Relaxed crystal structures

BaCaGeS4 (P21/m), relaxed in r2SCAN+rVV10:
{"group": "P2_1/m", "cell": {"a": 6.6, "b": 6.697, "c": 8.36, "beta": 107.79}, "sites": [["Ba", "2e", 0.2382, 0.25, 0.4342], ["Ca", "2e", 0.27, 0.25, 0.9452], ["Ge", "2e", 0.7217, 0.25, 0.8179], ["S", "2e", 0.9109, 0.25, 0.64], ["S", "2e", 0.9233, 0.25, 0.0789], ["S", "4f", 0.5004, 0.0051, 0.2319]]}

Ba3Sn2S7 (P21/c), relaxed in r2SCAN+rVV10:
{"group": "P2_1/c", "cell": {"a": 11.081, "b": 6.77, "c": 18.745, "beta": 100.89}, "sites": [["Ba", "4e", 0.0115, 0.2204, 0.1079], ["Ba", "4e", 0.2416, 0.2227, 0.8342], ["Ba", "4e", 0.4411, 0.2289, 0.6103], ["Sn", "4e", 0.2247, 0.7018, 0.1957], ["Sn", "4e", 0.2945, 0.7021, 0.5032], ["S", "4e", 0.0453, 0.5623, 0.23], ["S", "4e", 0.1733, 0.5802, 0.0667], ["S", "4e", 0.1813, 0.1003, 0.989], ["S", "4e", 0.2524, 0.047, 0.1924], ["S", "4e", 0.2674, 0.6805, 0.8816], ["S", "4e", 0.4059, 0.5297, 0.2467], ["S", "4e", 0.5, 0.7256, 0.5614]]}
